Relaxed structures: Fm-3m TiN(100) on Fm-3m SrO(100)

8 cells of TiN(100) on 5 of SrO(100), with [010] along [01-3]; the film is strained by −3.8% and −3.8% in the plane and +1.5% along its normal. The learned potential PET-MAD placed the film on the substrate, for up to three pairs of terminations. DFT then relaxed up to 6 Å on each side of the interface, with the rest of the substrate held and the rest of the film rigid, and the same atoms of each slab alone.

The interface (48 N, 35 O, 35 Sr and 48 Ti atoms), relaxed in r2SCAN+rVV10:
166
Lattice="3.6408 7.2816 0 -7.2816 3.6408 0 0 0 43.2" pbc="T T F"
Sr 0 0 6.983
Sr -3.641 3.641 6.983
Sr 0 3.641 6.983
Sr -3.641 7.282 6.983
Sr 0 7.282 6.983
O -1.821 1.816 7.054
O -5.462 5.457 7.054
O -1.822 5.457 7.054
O 1.819 5.457 7.054
O -1.822 9.098 7.054
O -0.001 0.001 9.535
Sr -1.82 1.822 9.533
O -3.642 3.642 9.535
O -0.001 3.642 9.535
Sr -5.461 5.463 9.533
Sr -1.82 5.463 9.533
Sr 1.821 5.463 9.533
O -3.642 7.283 9.535
O -0.001 7.283 9.535
Sr -1.82 9.104 9.533
Sr 0 0 12.115
O -1.82 1.82 12.115
Sr -3.641 3.641 12.115
Sr 0 3.641 12.115
O -5.461 5.461 12.115
O -1.82 5.461 12.115
O 1.82 5.461 12.115
Sr -3.641 7.282 12.115
Sr 0 7.282 12.115
O -1.82 9.102 12.115
O 0 0 14.689
Sr -1.82 1.82 14.689
O -3.641 3.641 14.689
O 0 3.641 14.689
Sr -5.461 5.461 14.689
Sr -1.82 5.461 14.689
Sr 1.82 5.461 14.689
O -3.641 7.282 14.689
O 0 7.282 14.689
Sr -1.82 9.102 14.689
Sr 0 0 17.264
O -1.82 1.82 17.264
Sr -3.641 3.641 17.264
Sr 0 3.641 17.264
O -5.461 5.461 17.264
O -1.82 5.461 17.264
O 1.82 5.461 17.264
Sr -3.641 7.282 17.264
Sr 0 7.282 17.264
O -1.82 9.102 17.264
Sr -1.828 1.825 19.826
O -0.001 3.641 19.844
Sr -5.467 5.455 19.826
Sr -1.816 5.468 19.826
Sr 1.826 5.457 19.826
Sr -1.821 9.102 19.792
O -3.675 3.611 19.861
O -3.608 7.312 19.86
O -0.031 7.316 19.86
O -3.611 10.889 19.86
O -1.869 1.831 22.245
O -5.472 5.415 22.245
O -1.811 5.509 22.245
O 1.866 5.451 22.245
Sr -0.076 0.055 22.441
Sr 0 3.641 22.392
Sr -3.588 3.716 22.441
Sr -3.696 7.208 22.441
Sr 0.073 7.228 22.442
O -1.824 9.104 22.967
Ti -1.826 9.104 24.833
N -4.542 3.626 25.281
N -2.752 7.302 25.28
N -0.024 8.179 25.281
N -3.629 10.03 25.28
N -0.895 1.814 25.372
N -1.836 4.532 25.372
N 0.882 5.473 25.371
N -5.459 6.396 25.371
Ti -2.714 2.704 25.562
Ti -0.007 3.644 25.633
Ti -6.349 4.576 25.562
Ti -3.648 5.464 25.583
Ti -0.946 6.351 25.561
Ti 1.814 7.285 25.583
Ti -4.58 8.224 25.561
N -2.736 2.723 27.544
N -6.368 4.555 27.544
N -3.648 5.464 27.541
N -0.927 6.373 27.544
N 1.814 7.285 27.541
N -4.559 8.205 27.543
Ti -0.913 1.807 27.639
Ti -4.571 3.601 27.645
N -0.007 3.644 27.581
Ti -1.843 4.55 27.639
Ti 0.9 5.48 27.638
Ti -5.452 6.378 27.638
Ti -2.724 7.327 27.645
Ti -0.05 8.208 27.645
N -1.827 9.105 27.559
Ti -3.604 10.002 27.645
Ti -2.736 2.732 29.68
Ti -0.007 3.644 29.68
Ti -6.377 4.555 29.68
Ti -3.647 5.464 29.675
Ti -0.918 6.373 29.68
Ti 1.814 7.285 29.675
Ti -4.559 8.196 29.679
Ti -1.827 9.105 29.741
N -0.917 1.823 29.78
N -4.558 3.642 29.767
N -1.828 4.554 29.779
N 0.904 5.465 29.779
N -5.467 6.374 29.779
N -2.737 7.286 29.767
N -0.008 8.195 29.767
N -3.646 10.015 29.767
Ti -0.917 1.824 31.899
N -2.736 2.733 31.869
Ti -4.558 3.644 31.899
N -0.006 3.643 31.869
N -6.377 4.553 31.869
Ti -1.827 4.554 31.899
N -3.646 5.463 31.869
Ti 0.904 5.464 31.899
Ti -5.468 6.375 31.899
N -0.916 6.374 31.869
Ti -2.737 7.285 31.899
N 1.815 7.284 31.869
N -4.556 8.194 31.869
Ti -0.007 8.195 31.899
N -1.826 9.104 31.869
Ti -3.647 10.015 31.899
N -0.918 1.822 34.024
Ti -2.74 2.732 34.005
N -4.559 3.642 34.024
Ti -0.01 3.642 34.005
Ti -6.381 4.552 34.005
N -1.828 4.552 34.024
Ti -3.651 5.463 34.005
N 0.902 5.463 34.024
N -5.469 6.373 34.024
Ti -0.92 6.373 34.005
N -2.739 7.283 34.024
Ti 1.811 7.283 34.005
Ti -4.561 8.193 34.005
N -0.008 8.193 34.024
Ti -1.83 9.103 34.005
N -3.649 10.014 34.024
Ti -0.917 1.822 36.043
Ti -4.558 3.642 36.043
Ti -1.828 4.552 36.043
Ti 0.903 5.463 36.043
Ti -5.468 6.373 36.043
Ti -2.738 7.283 36.043
Ti -0.007 8.193 36.043
Ti -3.648 10.014 36.043
N -2.737 2.734 36.269
N -0.006 3.644 36.269
N -6.378 4.554 36.269
N -3.647 5.464 36.269
N -0.917 6.374 36.269
N 1.814 7.285 36.269
N -4.558 8.195 36.269
N -1.827 9.105 36.269

The strained slab of Fm-3m TiN(100) alone (48 N and 48 Ti atoms), relaxed in r2SCAN+rVV10:
96
Lattice="3.6408 7.2816 0 -7.2816 3.6408 0 0 0 24" pbc="T T F"
N -0.914 1.823 6.557
N -4.555 3.643 6.557
N -1.824 4.554 6.557
N 0.906 5.464 6.557
N -5.465 6.374 6.557
N -2.735 7.284 6.557
N -0.004 8.194 6.557
N -3.645 10.015 6.557
Ti -2.735 2.733 6.739
Ti -0.004 3.644 6.739
Ti -6.375 4.554 6.739
Ti -3.645 5.464 6.739
Ti -0.914 6.374 6.739
Ti 1.816 7.284 6.739
Ti -4.555 8.195 6.739
Ti -1.824 9.105 6.739
N -2.735 2.733 8.734
N -0.004 3.644 8.734
N -6.375 4.554 8.734
N -3.645 5.464 8.735
N -0.914 6.374 8.734
N 1.816 7.285 8.735
N -4.555 8.195 8.734
N -1.824 9.105 8.734
Ti -0.914 1.823 8.83
Ti -4.555 3.644 8.83
Ti -1.824 4.554 8.83
Ti 0.906 5.464 8.83
Ti -5.465 6.374 8.83
Ti -2.735 7.285 8.83
Ti -0.004 8.195 8.83
Ti -3.645 10.015 8.83
Ti -2.735 2.733 10.882
Ti -0.004 3.644 10.882
Ti -6.375 4.554 10.882
Ti -3.645 5.464 10.882
Ti -0.914 6.374 10.882
Ti 1.816 7.284 10.882
Ti -4.555 8.195 10.882
Ti -1.824 9.105 10.882
N -0.914 1.823 10.963
N -4.555 3.644 10.963
N -1.824 4.554 10.963
N 0.906 5.464 10.963
N -5.465 6.374 10.963
N -2.735 7.285 10.963
N -0.004 8.195 10.963
N -3.645 10.015 10.963
Ti -0.914 1.824 13.089
N -2.734 2.733 13.059
Ti -4.555 3.644 13.089
N -0.003 3.643 13.059
N -6.374 4.553 13.059
Ti -1.825 4.554 13.089
N -3.644 5.464 13.059
Ti 0.906 5.464 13.089
Ti -5.465 6.375 13.089
N -0.913 6.374 13.059
Ti -2.735 7.285 13.089
N 1.817 7.284 13.059
N -4.554 8.194 13.059
Ti -0.004 8.195 13.089
N -1.823 9.104 13.059
Ti -3.645 10.015 13.089
N -0.916 1.822 15.214
Ti -2.738 2.732 15.195
N -4.556 3.642 15.214
Ti -0.007 3.642 15.195
Ti -6.379 4.552 15.195
N -1.826 4.552 15.214
Ti -3.648 5.463 15.195
N 0.905 5.463 15.214
N -5.467 6.373 15.214
Ti -0.917 6.373 15.195
N -2.736 7.283 15.214
Ti 1.813 7.283 15.195
Ti -4.558 8.193 15.195
N -0.005 8.193 15.214
Ti -1.828 9.103 15.195
N -3.646 10.014 15.214
Ti -0.915 1.822 17.233
Ti -4.556 3.642 17.233
Ti -1.825 4.552 17.233
Ti 0.906 5.463 17.233
Ti -5.466 6.373 17.233
Ti -2.735 7.283 17.233
Ti -0.005 8.193 17.233
Ti -3.646 10.014 17.233
N -2.735 2.734 17.459
N -0.004 3.644 17.459
N -6.375 4.554 17.459
N -3.645 5.464 17.459
N -0.914 6.374 17.459
N 1.816 7.285 17.459
N -4.555 8.195 17.459
N -1.824 9.105 17.459
